Relaxed structures: amorphous Hf56Al30Si14 oxide

A learned potential made each cell by melting and quenching, and DFT then relaxed it at 0 K.

A cell of the glass, with its volume free (Al10Hf19O63Si5), relaxed in r2SCAN+rVV10:
97
Lattice="10.5481 0 0 0 10.5481 0 0 0 10.5481" pbc="T T T"
O 4.341 2.204 0.195
O 5.63 4.857 0.326
O 8.876 8.708 0.379
Hf 9.215 2.878 0.578
Si 1.103 4.698 0.608
O 1.494 6.237 0.598
Al 8.074 7.164 0.559
O 1.389 9.524 0.747
O 2.402 3.73 0.807
Hf 5.846 1.031 0.875
Si 5.273 6.404 0.897
Si 1.212 0.52 1.217
O 9.551 6.44 1.185
O 7.773 1.621 1.329
O 6.625 7.014 1.58
Hf 4.258 3.818 1.665
O 10.265 0.8 1.814
O 0.149 3.991 1.772
O 8.22 4.104 1.978
O 2.418 1.05 2.117
O 5.54 10.174 2.111
O 5.64 2.596 2.294
O 4.586 5.795 2.289
Hf 9.598 5.35 2.939
Hf 7.386 2.744 3.3
O 10.207 8.723 3.444
Al 9.795 0.06 3.451
O 3.372 3.633 3.497
O 8.162 6.696 3.64
O 0.89 6.041 3.821
Hf 2.521 1.825 3.882
Hf 6.085 6.192 3.868
O 8.067 9.865 4.009
O 8.977 1.625 4.091
Al 1.01 7.787 4.106
O 2.651 8.34 4.081
Hf 5.594 10.099 4.056
O 5.448 8.062 4.231
O 3.769 0.244 4.285
O 0.809 0.592 4.346
O 6.583 4.265 4.325
Al 8.675 8.244 4.323
O 6.388 1.38 4.436
O 1.159 3.252 4.588
O 9.164 4.189 4.656
O 4.014 5.982 4.88
Hf 2.311 4.902 4.964
Al 3.951 7.697 5.142
Hf 10.214 2.392 5.552
Hf 2.292 9.91 5.587
Al 7.73 4.562 5.818
O 6.729 6.166 5.845
O 0.851 8.347 5.774
Hf 7.686 0.744 5.881
O 2.565 1.521 5.953
O 8.803 7.952 6.043
O 6.393 9.815 6.072
O 9.623 0.35 6.338
O 7.925 2.802 6.409
O 3.783 8.894 6.399
O 1.217 5.251 6.559
O 3.67 3.73 6.657
Si 3.6 2.085 7.062
O 4.994 1.308 7.156
Hf 10.172 9.016 7.24
O 8.568 5.302 7.276
O 1.384 10.209 7.322
O 10.143 3.059 7.469
Hf 7.438 7.168 7.509
O 3.669 6.356 7.706
Si 4.088 4.832 7.927
O 7.547 0.907 7.976
Hf 10.443 5.109 7.965
Hf 5.732 10.098 8.008
O 5.714 4.68 8.091
O 5.705 8.021 8.076
Al 8.537 2.428 8.191
O 8.197 8.994 8.177
O 2.812 1.684 8.428
O 10.257 7.067 8.593
Al 3.903 7.787 8.799
O 4 9.732 8.995
O 3.234 4.176 9.112
O 2.105 8.157 9.203
O 10.491 9.658 9.199
Hf 2.056 10.244 9.155
O 7.954 3.547 9.549
Al 6.733 4.804 9.478
O 9.384 1.562 9.617
O 7.509 6.406 9.571
Hf 8.545 10.259 9.694
Al 2.822 2.647 9.905
O 0.19 4.237 9.863
O 6.498 10.381 9.962
O 1.504 1.368 10.387
O 4.457 7.234 10.412
Hf 0.437 7.831 10.396

A cell of the glass, with its volume free (Al10Hf19O63Si5), relaxed in r2SCAN+rVV10:
97
Lattice="10.5612 0 0 0 10.5612 0 0 0 10.5612" pbc="T T T"
Al 3.759 4.278 0.028
Si 0.483 3.584 0.064
O 1.849 4.568 0.07
O 1.226 2.16 0.341
O 5.245 5.209 0.38
Al 2.088 8.98 0.539
O 1.714 7.213 0.587
O 2.972 0.244 0.835
Hf 7.373 7.772 0.804
O 5.948 9.188 0.84
O 9.215 0.846 1.193
O 10.169 4.174 1.233
Si 2.438 1.69 1.36
O 3.601 2.915 1.394
O 9.087 8.62 1.504
O 8.174 6.103 1.636
O 5.341 0.747 1.767
O 6.679 3.665 1.959
O 1.086 9.195 2.011
Al 9.588 5.326 2.351
O 6.048 7.339 2.363
Hf 5.381 2.508 2.695
Hf 5.464 9.527 2.831
O 1.912 1.409 2.865
Hf 6.681 5.463 2.933
Al 10.144 8.463 2.94
Hf 8.751 0.838 3.048
O 0.122 6.606 3.07
Al 1.595 10.236 3.355
O 7.311 9.914 3.51
O 10.238 10.206 3.645
O 8.603 4.754 3.652
O 3.391 9.711 3.651
O 4.891 4.216 3.808
O 9.841 2.331 3.917
O 7.362 2.114 3.978
O 2.645 6.347 4.325
O 4.999 1.152 4.411
O 1.481 4.019 4.441
Si 1.048 6.701 4.446
O 9.201 8.238 4.545
O 1.278 8.341 4.631
Al 8.635 3.419 4.73
O 7.033 6.474 4.709
O 5.378 8.505 4.661
Al 3.428 0.529 5.037
O 1.576 0.322 5.064
Hf 3.298 4.45 5.052
Hf 0.871 2.265 5.205
Hf 3.593 8.056 5.33
Hf 7.344 8.515 5.316
O 3.069 2.3 5.59
Hf 6.439 1.747 5.779
O 7.192 3.793 5.785
O 0.403 6.171 5.816
Hf 10.371 9.532 5.839
O 4.573 5.963 5.928
O 9.77 0.88 6.15
O 9.793 3.555 6.248
O 6.817 10.402 6.226
O 3.595 9.87 6.319
Hf 6.57 5.61 6.418
O 6.658 7.557 7.029
O 8.703 8.895 7.049
O 5.152 2.47 7.143
O 2.837 4.499 7.111
O 1.163 2.154 7.336
O 3.192 7.557 7.274
O 0.943 9.179 7.317
Hf 10.36 5.222 7.404
O 8.573 5.973 7.521
O 7.596 1.9 7.581
Hf 3.161 2.446 7.737
Al 3.802 5.937 7.693
Hf 9.689 2.027 7.814
O 5.454 5.443 8.205
Al 7.996 7.559 8.219
Hf 2.678 9.383 8.173
Hf 7.324 10.388 8.235
O 3.394 0.679 8.669
Al 6.085 2.631 8.73
O 5.687 9.475 8.704
O 0.693 6.228 8.859
O 9.242 0.548 9.022
O 10.348 3.607 9.124
O 4.26 3.164 9.333
O 7.065 3.925 9.361
O 3.308 5.879 9.41
O 6.297 1.144 9.608
O 8.27 8.796 9.584
Si 6.238 5.261 9.657
O 7.163 6.618 9.682
O 1.013 9.627 9.849
Si 1.829 6.158 9.995
O 3.477 8.83 9.98
Hf 4.818 10.463 10.259
Hf 9.781 9.939 10.544

A cell of the glass, with its volume free (Al10Hf19O63Si5), relaxed in r2SCAN+rVV10:
97
Lattice="10.4463 0 0 0 10.4463 0 0 0 10.4463" pbc="T T T"
O 9.41 6.649 0.03
O 8.436 2.012 0.206
O 4.405 0.913 0.345
O 6.062 5.788 0.268
Si 1.604 3.476 0.446
O 10.186 9.572 0.515
O 0.396 2.396 0.593
O 5.265 8.372 0.607
O 3.559 6.39 0.686
O 6.63 0.042 0.796
Hf 6.405 2.028 0.913
O 1.092 4.886 0.925
Si 5.076 6.794 1.017
O 2.879 2.76 1.188
O 1.238 7.521 1.286
O 2.087 10.228 1.282
O 8.039 8.196 1.373
Al 9.396 2.48 1.746
Al 2.159 6.047 1.652
Hf 9.714 7.139 2.02
O 7.705 3.194 2.143
Al 0.459 10.077 2.145
Hf 6.454 9.072 2.345
Hf 3.405 0.911 2.38
O 5.103 2.37 2.504
O 9.964 1.047 2.628
O 5.456 7.12 2.6
O 8.559 5.646 2.938
O 10.251 3.456 3.09
O 2.943 5.376 3.097
O 10.135 8.808 3.142
O 4.689 10.014 3.099
Si 7.539 4.405 3.202
O 6.013 4.891 3.352
O 0.573 6.287 3.488
O 1.773 0.145 3.628
O 7.614 10.067 3.567
Hf 4.184 3.78 3.65
O 2.712 2.409 3.825
Hf 0.681 1.89 4.158
Al 5.68 6.431 4.312
O 8.06 3.885 4.648
Hf 9.997 4.877 4.645
O 2.876 8.565 4.58
O 6.02 8.132 4.708
Hf 2.237 6.656 4.751
Hf 8.98 9.382 4.768
O 4.141 5.865 5.127
Hf 4.586 9.408 5.19
Al 1.47 9.62 5.205
O 10.428 0.279 5.315
O 8.434 7.563 5.286
O 5.193 3.478 5.361
O 5.02 0.805 5.548
O 0.319 3.185 5.591
O 1.224 5.355 5.778
O 0.587 8.157 5.769
O 6.419 5.838 6.047
O 7.646 9.81 6.447
Hf 7.494 4.021 6.63
Al 4.659 4.937 6.614
O 9.202 5.035 6.641
O 2.469 10.296 6.575
Hf 7.134 7.757 6.786
O 7.892 2.049 6.94
Hf 4.749 2.127 6.902
O 3.224 3.707 6.868
O 2.62 7.22 6.928
O 5.102 8.529 7.045
Hf 1.253 3.941 7.335
Al 0.906 7.368 7.352
Si 7.588 0.577 7.544
O 0.968 1.859 7.553
O 5.668 3.748 7.672
Si 2.074 0.736 7.872
Al 3.954 7.527 7.949
O 8.693 7.301 8.03
O 6.085 0.787 8.221
O 0.823 5.781 8.21
O 4.73 5.949 8.204
O 3.519 1.374 8.39
O 8.772 0.163 8.627
O 10.036 3.547 8.741
O 7.51 4.776 8.654
Hf 9.352 5.514 8.822
O 0.444 8.332 8.771
O 6.911 8.733 8.964
O 1.342 0.268 9.241
O 3.499 8.755 9.193
Hf 10.035 1.635 9.295
Al 5.823 4.816 9.254
O 2.287 3.432 9.4
Hf 5.323 9.782 9.639
Hf 8.799 8.557 9.759
Al 3.71 2.384 9.994
O 5.301 3.235 10.102
Hf 1.684 8.878 10.244

A cell of the glass, with its volume free (Al12Hf20O66Si4), relaxed in r2SCAN+rVV10:
102
Lattice="10.515 0 0 0 10.515 0 0 0 10.515" pbc="T T T"
Al 6.392 4.422 0.001
O 6.635 2.717 0.238
O 7.596 0.266 0.313
Hf 8.238 6.687 0.305
Al 3.543 1.075 0.747
Hf 0.136 1.793 0.771
Hf 1.255 9.018 0.857
O 9.798 7.974 1.035
O 7.32 8.293 1.1
O 3.676 5.367 1.18
O 6.446 5.709 1.239
O 2.766 10.111 1.206
Al 0.208 6.28 1.684
Hf 8.713 9.614 1.745
O 4.405 2.179 1.846
O 5.584 10.02 1.802
Hf 6.366 1.489 1.854
O 1.917 1.936 1.851
O 9.043 5.539 1.92
O 0.049 0.07 2.137
Hf 2.951 3.744 2.196
O 1.254 7.64 2.388
O 3.934 7.835 2.409
O 9.998 2.643 2.513
O 1.176 5.008 2.544
Hf 5.14 6.18 2.806
O 7.949 0.556 2.883
O 7.265 3.225 2.914
Al 8.867 4.024 2.865
Si 4.952 9.035 2.873
O 4.623 4.307 3.296
O 6.098 8.056 3.517
O 8.848 8.639 3.619
Hf 0.932 1.316 3.727
O 5.889 1.213 3.938
O 3.988 9.769 3.923
O 2.21 3.315 4.001
Hf 2.471 8.041 4.005
O 6.589 5.715 4.287
O 9.342 4.677 4.422
O 0.9 9.578 4.367
Hf 6.081 3.666 4.529
Al 7.521 0.689 4.602
Hf 0.76 4.694 4.584
O 3.718 6.51 4.631
Si 9.873 9.297 4.748
Al 4.332 0.835 4.778
O 2.561 1.117 4.916
O 9.364 0.341 5.045
O 1.174 6.604 4.993
Hf 7.462 7.481 4.979
O 0.28 2.505 5.283
O 4.549 2.656 5.31
O 7.116 9.728 5.555
O 7.515 2.136 5.73
Al 2.833 2.82 5.664
O 9.464 8.218 5.884
O 2.795 8.529 5.965
O 4.813 0.091 6.337
O 2.199 4.423 6.305
O 5.906 7.834 6.376
Hf 2.727 6.466 6.501
O 6.309 4.268 6.662
O 7.939 6.475 6.721
Si 5.926 9.45 6.653
Hf 9.81 1.62 6.806
Si 7.089 2.929 7.129
O 3.144 2.209 7.327
Al 9.507 7.124 7.268
Al 1.871 9.281 7.251
O 0.39 10.338 7.306
O 1.277 7.603 7.606
O 8.594 3.209 7.655
O 4.231 6.682 7.84
O 10.235 5.637 7.877
Hf 6.209 6.19 7.851
O 0.443 2.746 8.004
O 6.351 2.023 8.246
O 6.014 9.762 8.241
O 8.642 0.601 8.301
Hf 4.297 0.83 8.34
O 2.937 9.993 8.404
Hf 2.202 3.368 8.657
Al 9.832 9.867 8.689
O 2.205 5.393 8.843
O 9.544 8.123 8.758
Al 0.813 6.631 9.056
Hf 9.742 4.13 9.208
O 6.907 7.38 9.272
O 5.214 4.996 9.354
Al 7.635 1.575 9.567
O 7.874 4.96 9.62
O 3.163 2.077 9.83
Hf 3.697 6.39 9.94
O 4.965 0.477 10.232
O 9.084 2.449 10.208
O 1.879 7.534 10.185
Hf 6.049 9.188 10.247
O 0.086 10.39 10.201
O 0.931 3.441 10.344
O 10.342 5.855 10.381
O 4.538 8.049 10.417
